Relaxed structures from a DFT study of these cases:
- the reaction Ru(tmm)(CO)3 → Ru(tmm)(CO)2* + CO* (Ru(tmm)(CO)3 = tricarbonyl(trimethylenemethane)ruthenium) at a full inhibitor layer of pyridine (bound by pyridine → C5H4N* + ½ H2; 4.7 per nm²), less one molecule per cell, on bare Cu(111)
- tricarbonyl(trimethylenemethane)ruthenium adsorbed on a full inhibitor layer of pyridine (bound by pyridine → C5H4N* + ½ H2; 4.7 per nm²), less one molecule per cell, on bare Cu(111)
- the reaction [C5H4N]* + Ru(tmm)(CO)3 → [C5H4N]Ru(tmm)(CO)2* + CO (Ru(tmm)(CO)3 = tricarbonyl(trimethylenemethane)ruthenium) at a full inhibitor layer of pyridine (bound by pyridine → C5H4N* + ½ H2; 4.7 per nm²), less one molecule per cell, on bare Cu(111)
- the reaction [C5H4N]* + Ru(tmm)(CO)3 → [C5H4N]Ru(tmm)(CO)2* + CO (Ru(tmm)(CO)3 = tricarbonyl(trimethylenemethane)ruthenium) at a full inhibitor layer of pyridine (bound by pyridine → C5H4N* + ½ H2; 4.7 per nm²) on bare Cu(111)
- tricarbonyl(trimethylenemethane)ruthenium adsorbed on a full inhibitor layer of pyridine (bound by pyridine → C5H4N* + ½ H2; 4.7 per nm²) on bare Cu(111)
- the reaction Ru(tmm)(CO)3 → Ru(tmm)(CO)2* + CO* (Ru(tmm)(CO)3 = tricarbonyl(trimethylenemethane)ruthenium) at a full inhibitor layer of pyridine (bound by pyridine → C5H4N* + ½ H2; 4.7 per nm²) on bare Cu(111)

They can include metastable forms and reference structures, such as a clean host or a free molecule. Learned potentials proposed many of the starting structures, and made any amorphous part.

A slab (C35Cu108H28N7), relaxed in r2SCAN+rVV10 with the first 54 atoms held:
178
Lattice="13.0813 0 0 -6.5407 11.3288 0 0 0 25" pbc="T T F"
Cu 2.907 0 6
Cu 7.267 0 6
Cu 11.628 0 6
Cu 0.727 1.259 6
Cu 5.087 1.259 6
Cu 9.448 1.259 6
Cu -1.454 2.518 6
Cu 2.907 2.518 6
Cu 7.267 2.518 6
Cu 0.727 3.776 6
Cu 5.087 3.776 6
Cu 9.448 3.776 6
Cu -1.454 5.035 6
Cu 2.907 5.035 6
Cu 7.267 5.035 6
Cu -3.634 6.294 6
Cu 0.727 6.294 6
Cu 5.087 6.294 6
Cu -1.454 7.553 6
Cu 2.907 7.553 6
Cu 7.267 7.553 6
Cu -3.634 8.811 6
Cu 0.727 8.811 6
Cu 5.087 8.811 6
Cu -5.814 10.07 6
Cu -1.453 10.07 6
Cu 2.907 10.07 6
Cu 1.454 0 8.056
Cu 5.814 0 8.056
Cu 10.174 0 8.056
Cu -0.727 1.259 8.056
Cu 3.634 1.259 8.056
Cu 7.994 1.259 8.056
Cu 1.454 2.518 8.056
Cu 5.814 2.518 8.056
Cu 10.174 2.518 8.056
Cu -0.727 3.776 8.056
Cu 3.634 3.776 8.056
Cu 7.994 3.776 8.056
Cu -2.907 5.035 8.056
Cu 1.454 5.035 8.056
Cu 5.814 5.035 8.056
Cu -0.727 6.294 8.056
Cu 3.634 6.294 8.056
Cu 7.994 6.294 8.056
Cu -2.907 7.553 8.056
Cu 1.454 7.553 8.056
Cu 5.814 7.553 8.056
Cu -5.087 8.811 8.056
Cu -0.727 8.811 8.056
Cu 3.634 8.811 8.056
Cu -2.907 10.07 8.056
Cu 1.454 10.07 8.056
Cu 5.814 10.07 8.056
Cu 8.701 7.528 10.028
Cu 0.01 0.002 10.106
Cu 4.341 0.002 10.127
Cu 8.698 0.006 10.145
Cu 2.185 1.232 10.053
Cu 6.543 1.242 10.072
Cu 10.904 1.228 10.147
Cu -0.007 2.507 10.144
Cu 4.381 2.487 10.141
Cu 8.747 2.491 10.109
Cu 2.19 3.749 10.134
Cu 10.897 3.763 10.058
Cu 0.01 4.998 10.105
Cu 4.354 4.996 10.088
Cu 8.702 4.991 10.146
Cu -2.183 6.298 10.075
Cu 2.153 6.274 10.073
Cu 4.377 7.546 10.091
Cu -0.019 7.562 10.108
Cu -2.179 8.792 10.091
Cu 2.148 8.806 10.074
Cu 6.53 8.822 10.09
Cu -4.367 10.101 10.107
Cu 4.373 10.054 10.101
Cu 6.532 3.785 10.155
Cu 6.517 6.243 10.152
Cu -0.026 10.063 10.15
Cu 7.232 7.536 12.039
Cu 2.873 7.554 12.033
Cu -3.704 8.783 12.016
Cu 0.811 1.231 12.121
Cu 2.964 2.335 12.094
Cu 7.322 2.527 12.059
Cu -1.466 5.057 12.051
Cu 2.876 5.104 12.118
Cu -3.636 6.298 12.06
Cu 0.672 6.311 12.115
Cu -1.626 9.98 12.102
Cu 2.928 10.039 12.071
Cu 9.418 1.13 12.226
Cu 5.213 1.23 12.189
Cu -1.46 2.573 12.157
Cu 5.105 3.666 12.218
Cu 9.517 3.773 12.195
Cu 0.706 3.867 12.226
Cu 5.042 6.24 12.176
Cu 5.054 8.7 12.184
Cu 0.795 8.843 12.182
Cu -5.774 10.06 12.159
Cu 0.697 11.323 12.24
Cu 5.165 11.325 12.178
Cu -1.509 7.5 12.259
Cu 7.328 5.037 12.39
C 1.823 2.011 13.728
C 10.399 2.909 13.838
C 4.051 5.501 13.788
C 6.001 0.214 13.882
Cu 8.665 7.639 13.924
N -1.522 10.592 13.945
C 5.673 10.602 13.923
N 1.219 3.21 14.035
N 4.503 4.231 14.041
C -0.638 7.504 14.011
N 5.545 9.245 14.03
N 9.795 1.704 14.091
N 0.472 8.295 14.064
H 2.706 0.248 14.546
N 7.694 5.131 14.459
H 7.035 3.205 14.571
H -1.653 4.553 14.738
H 3.205 7.259 14.678
C 2.253 1.199 14.788
C 10.925 3.616 14.932
C 3.576 6.259 14.873
H -0.496 1.071 15.032
H -2.814 9.408 15.021
C 6.497 0.696 15.107
H 7.299 1.418 15.095
C 8.184 6.24 15.098
H 5.709 7.522 15.147
H 1.954 9.227 15.145
C -2.026 10.158 15.101
C 5.957 11.323 15.09
C 7.404 4.034 15.165
H -2.061 6.434 15.215
C -1.137 7.001 15.226
C 1.088 8.574 15.218
C 5.764 8.602 15.181
C 9.73 1.201 15.322
C 1.04 3.593 15.298
C 4.49 3.724 15.273
H 9.286 0.214 15.412
H 4.823 2.697 15.374
H 0.582 4.566 15.447
C 2.059 1.587 16.106
C 10.817 3.121 16.223
C 3.613 5.758 16.164
C 5.997 0.238 16.316
C -1.572 10.627 16.322
C 6.111 10.673 16.307
C 10.211 1.888 16.428
C 1.434 2.799 16.37
C 4.079 4.465 16.37
C -0.493 7.266 16.426
C 0.651 8.062 16.427
C 6.039 9.285 16.356
C 7.53 3.946 16.539
C 8.316 6.197 16.496
H 2.386 0.944 16.917
H 7.267 3.026 17.048
H 3.269 6.363 16.996
H 8.683 7.082 17.008
H -1.868 3.687 17.06
C 7.986 5.063 17.224
H -1.991 10.242 17.243
H 6.31 11.247 17.207
H 6.407 0.605 17.253
H 1.178 8.306 17.342
H 6.196 8.734 17.275
H 10.131 1.447 17.415
H 1.27 3.146 17.383
H 4.111 4.023 17.358
H -0.89 6.873 17.358
H 8.086 5.048 18.306

A slab (C42Cu108H34N7O3Ru), relaxed in r2SCAN+rVV10 with the first 54 atoms held:
195
Lattice="13.0813 0 0 -6.5407 11.3288 0 0 0 30" pbc="T T F"
Cu 2.907 0 6
Cu 7.267 0 6
Cu 11.628 0 6
Cu 0.727 1.259 6
Cu 5.087 1.259 6
Cu 9.448 1.259 6
Cu -1.454 2.518 6
Cu 2.907 2.518 6
Cu 7.267 2.518 6
Cu 0.727 3.776 6
Cu 5.087 3.776 6
Cu 9.448 3.776 6
Cu -1.454 5.035 6
Cu 2.907 5.035 6
Cu 7.267 5.035 6
Cu -3.634 6.294 6
Cu 0.727 6.294 6
Cu 5.087 6.294 6
Cu -1.454 7.553 6
Cu 2.907 7.553 6
Cu 7.267 7.553 6
Cu -3.634 8.811 6
Cu 0.727 8.811 6
Cu 5.087 8.811 6
Cu -5.814 10.07 6
Cu -1.453 10.07 6
Cu 2.907 10.07 6
Cu 1.454 0 8.056
Cu 5.814 0 8.056
Cu 10.174 0 8.056
Cu -0.727 1.259 8.056
Cu 3.634 1.259 8.056
Cu 7.994 1.259 8.056
Cu 1.454 2.518 8.056
Cu 5.814 2.518 8.056
Cu 10.174 2.518 8.056
Cu -0.727 3.776 8.056
Cu 3.634 3.776 8.056
Cu 7.994 3.776 8.056
Cu -2.907 5.035 8.056
Cu 1.454 5.035 8.056
Cu 5.814 5.035 8.056
Cu -0.727 6.294 8.056
Cu 3.634 6.294 8.056
Cu 7.994 6.294 8.056
Cu -2.907 7.553 8.056
Cu 1.454 7.553 8.056
Cu 5.814 7.553 8.056
Cu -5.087 8.811 8.056
Cu -0.727 8.811 8.056
Cu 3.634 8.811 8.056
Cu -2.907 10.07 8.056
Cu 1.454 10.07 8.056
Cu 5.814 10.07 8.056
Cu 10.899 3.771 10.043
Cu 8.694 7.532 10.049
Cu -0.006 0.018 10.092
Cu 2.174 1.247 10.051
Cu 6.547 1.235 10.057
Cu 10.889 1.229 10.132
Cu 4.364 2.482 10.149
Cu 8.743 2.475 10.106
Cu 2.188 3.762 10.138
Cu 6.526 3.77 10.131
Cu 0.009 5.019 10.104
Cu 4.361 4.998 10.089
Cu 8.711 5.008 10.131
Cu -2.215 6.312 10.093
Cu 2.161 6.285 10.074
Cu 6.519 6.263 10.15
Cu 0.003 7.57 10.088
Cu 4.381 7.562 10.093
Cu -2.173 8.799 10.114
Cu 2.189 8.829 10.088
Cu 6.519 8.796 10.133
Cu -4.397 10.054 10.071
Cu -0.003 10.052 10.141
Cu -2.161 11.308 10.098
Cu -0.006 2.514 10.153
Cu 4.345 10.063 10.156
Cu 2.177 11.297 10.19
Cu 7.298 2.477 12.049
Cu -1.487 5.075 12.034
Cu 2.906 7.561 12.016
Cu -3.635 11.273 12.039
Cu 11.718 0.053 12.142
Cu -1.467 2.586 12.136
Cu 9.498 3.772 12.143
Cu 2.875 5.102 12.125
Cu 0.688 6.339 12.124
Cu -3.682 8.806 12.053
Cu 0.888 8.896 12.134
Cu -5.798 10.097 12.122
Cu 7.203 0.02 12.173
Cu 9.416 1.092 12.223
Cu 5.133 1.216 12.189
Cu 0.803 1.277 12.187
Cu 2.927 2.406 12.153
Cu 5.08 3.662 12.215
Cu 0.694 3.895 12.223
Cu 7.248 4.909 12.21
Cu 5.021 6.264 12.162
Cu 9.413 6.343 12.156
Cu -1.471 7.512 12.18
Cu 7.283 7.545 12.156
Cu 5.08 8.739 12.195
Cu -1.546 9.961 12.207
C 6.105 0.306 13.835
C 1.778 2.108 13.83
C 10.422 2.91 13.777
C 4.043 5.504 13.79
C 8.061 6.813 13.839
C -0.563 7.552 13.901
C 5.516 10.707 13.925
N 4.565 4.263 14.049
N 0.565 8.324 13.992
N 9.766 1.743 14.081
N 1.168 3.313 14.069
N 7.663 5.521 14.066
N 5.369 9.357 14.051
N -1.304 10.574 14.089
H -1.651 4.608 14.588
H 3.122 7.223 14.674
H 2.684 0.398 14.757
H 7.208 1.878 14.762
C 10.879 3.71 14.833
H -4.332 8.615 14.769
C 6.537 1.046 14.938
C 2.2 1.352 14.936
C 3.555 6.251 14.875
C 8.46 7.583 14.942
H -0.65 1.199 14.998
H -2.044 6.492 15.034
C 12.313 0.125 15.082
C -1.111 7.038 15.088
H 5.45 7.668 15.228
C 1.146 8.571 15.175
C 5.513 8.748 15.235
H 2.028 9.206 15.154
C 9.57 1.379 15.348
C 0.977 3.763 15.31
C 4.612 3.782 15.292
C 7.681 4.994 15.29
C -1.788 10.332 15.286
H 4.988 2.774 15.395
H 7.381 3.955 15.371
H 0.522 4.744 15.401
H -2.499 9.514 15.363
H 9.076 0.427 15.513
C 6.073 0.794 16.237
C 1.979 1.801 16.23
C 10.635 3.363 16.152
C 3.65 5.778 16.174
C 8.457 7.051 16.225
C -0.484 7.231 16.305
C 5.862 10.838 16.321
C 9.961 2.179 16.417
C 1.351 3.025 16.424
C 4.195 4.517 16.391
C 8.065 5.729 16.404
C 0.672 8.009 16.355
C 5.742 9.455 16.401
C -1.451 11.095 16.435
H 6.264 1.523 17.021
H -2.113 4.003 16.963
H 3.294 6.379 17.005
H 2.3 1.209 17.081
H -4.315 7.652 17.072
H 12.577 0.1 17.214
H -0.892 6.805 17.214
H 1.212 8.14 17.279
H 5.837 8.928 17.343
Cu 0.303 10.469 17.295
H -2.144 11.112 17.264
H 9.76 1.866 17.433
H 1.175 3.419 17.417
H 4.271 4.09 17.383
H 8.06 5.267 17.383
H 2.726 9.634 17.456
H 9.212 0.044 17.814
C 2.163 10.423 17.962
O -2.362 8.327 18.619
C -1.499 8.965 19.058
H 1.762 7.99 19.233
O 4.718 1.307 19.408
C 1.959 10.147 19.398
C 5.309 0.331 19.596
C 1.662 8.842 19.897
Ru -0.222 10.092 19.872
H 8.347 0.897 19.961
C 1.706 11.205 20.312
H 1.879 8.626 20.936
H 1.898 11.053 21.366
C -0.612 9.748 21.71
O -0.99 9.542 22.775

A slab (C37Cu108H30N6O3Ru), relaxed in r2SCAN+rVV10 with the first 54 atoms held:
185
Lattice="13.0813 0 0 -6.5407 11.3288 0 0 0 30" pbc="T T F"
Cu 2.907 0 6
Cu 7.267 0 6
Cu 11.628 0 6
Cu 0.727 1.259 6
Cu 5.087 1.259 6
Cu 9.448 1.259 6
Cu -1.454 2.518 6
Cu 2.907 2.518 6
Cu 7.267 2.518 6
Cu 0.727 3.776 6
Cu 5.087 3.776 6
Cu 9.448 3.776 6
Cu -1.454 5.035 6
Cu 2.907 5.035 6
Cu 7.267 5.035 6
Cu -3.634 6.294 6
Cu 0.727 6.294 6
Cu 5.087 6.294 6
Cu -1.454 7.553 6
Cu 2.907 7.553 6
Cu 7.267 7.553 6
Cu -3.634 8.811 6
Cu 0.727 8.811 6
Cu 5.087 8.811 6
Cu -5.814 10.07 6
Cu -1.453 10.07 6
Cu 2.907 10.07 6
Cu 1.454 0 8.056
Cu 5.814 0 8.056
Cu 10.174 0 8.056
Cu -0.727 1.259 8.056
Cu 3.634 1.259 8.056
Cu 7.994 1.259 8.056
Cu 1.454 2.518 8.056
Cu 5.814 2.518 8.056
Cu 10.174 2.518 8.056
Cu -0.727 3.776 8.056
Cu 3.634 3.776 8.056
Cu 7.994 3.776 8.056
Cu -2.907 5.035 8.056
Cu 1.454 5.035 8.056
Cu 5.814 5.035 8.056
Cu -0.727 6.294 8.056
Cu 3.634 6.294 8.056
Cu 7.994 6.294 8.056
Cu -2.907 7.553 8.056
Cu 1.454 7.553 8.056
Cu 5.814 7.553 8.056
Cu -5.087 8.811 8.056
Cu -0.727 8.811 8.056
Cu 3.634 8.811 8.056
Cu -2.907 10.07 8.056
Cu 1.454 10.07 8.056
Cu 5.814 10.07 8.056
Cu 8.697 7.531 10.048
Cu -0.002 0.016 10.098
Cu 8.716 0.013 10.141
Cu 2.174 1.246 10.05
Cu 6.549 1.243 10.058
Cu 10.904 1.25 10.147
Cu 8.745 2.504 10.104
Cu -2.18 3.774 10.06
Cu 2.184 3.759 10.15
Cu 6.522 3.776 10.137
Cu 0.008 5.002 10.11
Cu 4.358 4.997 10.096
Cu 8.703 5.021 10.144
Cu -2.222 6.286 10.092
Cu 2.173 6.272 10.069
Cu -0.012 7.542 10.064
Cu 4.366 7.552 10.111
Cu -2.179 8.809 10.099
Cu 2.175 8.806 10.066
Cu 6.524 8.79 10.141
Cu -4.399 10.052 10.077
Cu -0.016 10.066 10.117
Cu 4.377 10.064 10.119
Cu -2.162 11.311 10.104
Cu -0.006 2.512 10.17
Cu 4.368 2.484 10.152
Cu 6.514 6.27 10.157
Cu 7.299 2.477 12.044
Cu -3.626 11.263 12.045
Cu 2.939 2.387 12.142
Cu 9.5 3.8 12.148
Cu -1.469 5.105 12.084
Cu 2.874 5.106 12.134
Cu 0.693 6.336 12.113
Cu -1.454 7.521 12.109
Cu 2.843 7.576 12.079
Cu -3.673 8.812 12.056
Cu 0.724 8.782 12.096
Cu 2.887 10.018 12.092
Cu -5.804 10.098 12.144
Cu 11.686 0.036 12.169
Cu 9.428 1.142 12.227
Cu 5.168 1.175 12.18
Cu 0.795 1.26 12.187
Cu -1.466 2.617 12.18
Cu 5.081 3.641 12.233
Cu 0.692 3.89 12.245
Cu 7.239 4.916 12.221
Cu 5.012 6.262 12.163
Cu -3.633 6.366 12.182
Cu 7.298 7.539 12.164
Cu 5.07 8.721 12.215
Cu -1.522 9.925 12.219
Cu 0.717 11.303 12.194
C 1.861 2.084 13.823
C 10.313 3.044 13.837
C 4.045 5.522 13.798
C 8.16 6.791 13.833
C 6.132 0.274 13.859
C 5.628 10.684 13.93
N 9.776 1.803 14.072
N 1.162 3.24 14.069
N 4.549 4.272 14.06
N 7.659 5.537 14.078
N 5.505 9.328 14.063
N -1.168 10.485 14.092
H 2.866 0.423 14.747
H 3.169 7.272 14.679
H -4.121 8.558 14.745
H 7.125 1.919 14.805
H -1.991 4.812 14.776
C 2.308 1.337 14.927
C 10.686 3.818 14.95
C 3.583 6.289 14.883
C 8.595 7.553 14.932
C 6.521 1.035 14.975
H -0.576 1.185 15.003
C 12.407 0.109 15.088
H 5.6 7.644 15.244
C 5.652 8.726 15.247
C 9.632 1.323 15.305
C 0.894 3.64 15.312
C 4.578 3.788 15.303
C 7.611 5.039 15.313
C -1.539 10.126 15.319
H 9.23 0.319 15.381
H 4.929 2.77 15.41
H 7.231 4.028 15.409
H 0.34 4.569 15.397
H -2.133 9.22 15.391
O 1.794 9.264 15.615
C 2.027 1.746 16.222
C 10.509 3.337 16.24
C 3.691 5.821 16.182
C 8.521 7.048 16.223
C 6.138 0.674 16.258
C 5.955 10.826 16.329
C 9.974 2.067 16.428
C 1.297 2.913 16.423
C 4.188 4.54 16.399
C 8.023 5.765 16.421
C 5.859 9.441 16.415
C -1.188 10.868 16.439
C 1.561 8.941 16.684
H 3.381 6.443 17.014
H 2.372 1.159 17.067
H 6.442 1.273 17.112
H 10.784 3.95 17.094
H 0.754 5.967 17.053
H -1.161 7.511 17.054
H -4.241 7.651 17.068
H 12.655 0.096 17.22
H 9.836 1.647 17.417
H 1.052 3.268 17.417
H 4.259 4.117 17.395
H 7.958 5.325 17.409
H 5.955 8.917 17.358
H -1.515 10.555 17.422
C 0.906 6.197 18.1
C -0.959 7.721 18.098
Ru 1.151 8.393 18.484
H 1.627 5.581 18.623
H -1.707 8.302 18.625
C -0.152 6.807 18.843
C 2.956 8.323 19.1
C 0.757 10.144 19.127
O 4.034 8.243 19.477
O 0.493 11.185 19.528
C 0.206 7.241 20.158
H 0.907 6.645 20.73
H -0.513 7.811 20.733

A slab (C37Cu108H30N6O3Ru), relaxed in r2SCAN+rVV10 with the first 54 atoms held:
185
Lattice="13.0813 0 0 -6.5407 11.3288 0 0 0 30" pbc="T T F"
Cu 2.907 0 6
Cu 7.267 0 6
Cu 11.628 0 6
Cu 0.727 1.259 6
Cu 5.087 1.259 6
Cu 9.448 1.259 6
Cu -1.454 2.518 6
Cu 2.907 2.518 6
Cu 7.267 2.518 6
Cu 0.727 3.776 6
Cu 5.087 3.776 6
Cu 9.448 3.776 6
Cu -1.454 5.035 6
Cu 2.907 5.035 6
Cu 7.267 5.035 6
Cu -3.634 6.294 6
Cu 0.727 6.294 6
Cu 5.087 6.294 6
Cu -1.454 7.553 6
Cu 2.907 7.553 6
Cu 7.267 7.553 6
Cu -3.634 8.811 6
Cu 0.727 8.811 6
Cu 5.087 8.811 6
Cu -5.814 10.07 6
Cu -1.453 10.07 6
Cu 2.907 10.07 6
Cu 1.454 0 8.056
Cu 5.814 0 8.056
Cu 10.174 0 8.056
Cu -0.727 1.259 8.056
Cu 3.634 1.259 8.056
Cu 7.994 1.259 8.056
Cu 1.454 2.518 8.056
Cu 5.814 2.518 8.056
Cu 10.174 2.518 8.056
Cu -0.727 3.776 8.056
Cu 3.634 3.776 8.056
Cu 7.994 3.776 8.056
Cu -2.907 5.035 8.056
Cu 1.454 5.035 8.056
Cu 5.814 5.035 8.056
Cu -0.727 6.294 8.056
Cu 3.634 6.294 8.056
Cu 7.994 6.294 8.056
Cu -2.907 7.553 8.056
Cu 1.454 7.553 8.056
Cu 5.814 7.553 8.056
Cu -5.087 8.811 8.056
Cu -0.727 8.811 8.056
Cu 3.634 8.811 8.056
Cu -2.907 10.07 8.056
Cu 1.454 10.07 8.056
Cu 5.814 10.07 8.056
Cu 2.175 1.248 10.048
Cu 6.551 1.247 10.049
Cu 8.702 7.532 10.05
Cu 0.002 0.015 10.094
Cu 8.714 0.006 10.119
Cu 10.909 1.252 10.136
Cu 4.368 2.493 10.15
Cu 8.746 2.506 10.098
Cu -2.181 3.776 10.068
Cu 6.519 3.784 10.138
Cu 0.008 5.001 10.119
Cu 4.355 5.002 10.096
Cu -2.22 6.287 10.097
Cu 2.171 6.273 10.069
Cu -0.012 7.54 10.066
Cu 4.364 7.554 10.108
Cu -2.175 8.813 10.109
Cu 2.172 8.802 10.064
Cu 6.529 8.791 10.14
Cu -4.397 10.053 10.078
Cu -0.019 10.063 10.116
Cu 4.377 10.064 10.116
Cu -2.161 11.313 10.102
Cu -0.007 2.514 10.174
Cu 2.179 3.763 10.151
Cu 8.706 5.021 10.154
Cu 6.516 6.274 10.158
Cu 7.296 2.487 12.032
Cu -3.623 11.268 12.042
Cu 2.935 2.397 12.134
Cu -1.47 5.104 12.097
Cu 2.868 5.109 12.135
Cu 0.691 6.333 12.12
Cu -1.449 7.528 12.116
Cu 2.841 7.575 12.081
Cu -3.665 8.821 12.061
Cu 0.722 8.784 12.102
Cu 2.883 10.01 12.084
Cu -5.8 10.101 12.15
Cu 11.69 0.034 12.156
Cu 9.422 1.125 12.174
Cu 5.163 1.196 12.157
Cu 0.795 1.262 12.18
Cu -1.471 2.615 12.187
Cu 5.069 3.664 12.246
Cu 9.498 3.791 12.169
Cu 7.234 4.924 12.23
Cu 5.013 6.271 12.16
Cu -3.625 6.37 12.192
Cu 7.31 7.539 12.166
Cu 5.076 8.723 12.207
Cu 0.709 11.305 12.166
Cu 0.687 3.885 12.27
Cu -1.515 9.936 12.26
C 6.099 0.386 13.818
C 1.888 2.07 13.819
C 4.041 5.574 13.801
C 8.226 6.769 13.835
C 10.274 2.964 13.85
C 5.678 10.678 13.905
N 9.76 1.704 14.021
N 5.557 9.323 14.047
N 1.167 3.205 14.094
N 4.507 4.312 14.077
N 7.656 5.546 14.088
N -1.137 10.573 14.127
H 7.107 2.089 14.638
H 2.92 0.398 14.692
H 3.201 7.357 14.664
H -4.023 8.527 14.745
C 6.549 1.19 14.879
C 2.346 1.295 14.9
H -2.075 4.694 14.893
C 3.581 6.361 14.876
C 8.635 7.545 14.936
H -0.55 1.189 14.967
C 10.607 3.69 15.005
C 12.446 0.112 15.058
H 9.216 0.14 15.24
C 9.598 1.157 15.223
H 5.658 7.647 15.238
C 5.707 8.728 15.234
C 0.887 3.559 15.35
C 4.488 3.831 15.323
C 7.528 5.084 15.33
H 4.807 2.804 15.443
H 7.097 4.095 15.434
C -1.393 10.235 15.389
H 0.316 4.473 15.469
H -1.943 9.309 15.538
H -0.109 6.878 15.969
C 6.286 0.847 16.194
C 2.053 1.656 16.206
C 3.653 5.898 16.179
C 8.466 7.084 16.234
C 10.405 3.142 16.267
H -1.921 6.879 16.27
C 5.992 10.838 16.303
C 9.896 1.854 16.385
C 1.299 2.802 16.438
C 4.098 4.599 16.409
C 7.912 5.825 16.44
C 5.91 9.453 16.396
C -0.978 11.019 16.459
C -0.926 6.701 16.661
H 2.402 1.045 17.033
H 6.638 1.475 17.008
H 3.372 6.544 17.004
H -4.33 7.707 17.076
H 12.678 0.115 17.192
H 10.647 3.714 17.155
H 9.745 1.385 17.35
H 6.008 8.937 17.343
H 1.04 3.118 17.441
H 4.134 4.177 17.406
H 7.768 5.418 17.434
H -1.21 10.728 17.472
H 1.402 5.795 17.609
C -0.76 5.749 17.715
O 1.676 9.457 17.864
C 0.819 8.776 18.196
C 0.555 5.674 18.272
H -2.835 5.876 18.335
C -1.821 5.712 18.679
Ru -0.57 7.557 18.719
C -2.062 8.745 18.771
O -3.007 9.394 18.802
H 0.716 5.055 19.146
H -1.708 5.081 19.553
C -0.203 7.588 20.594
O 0.021 7.558 21.716
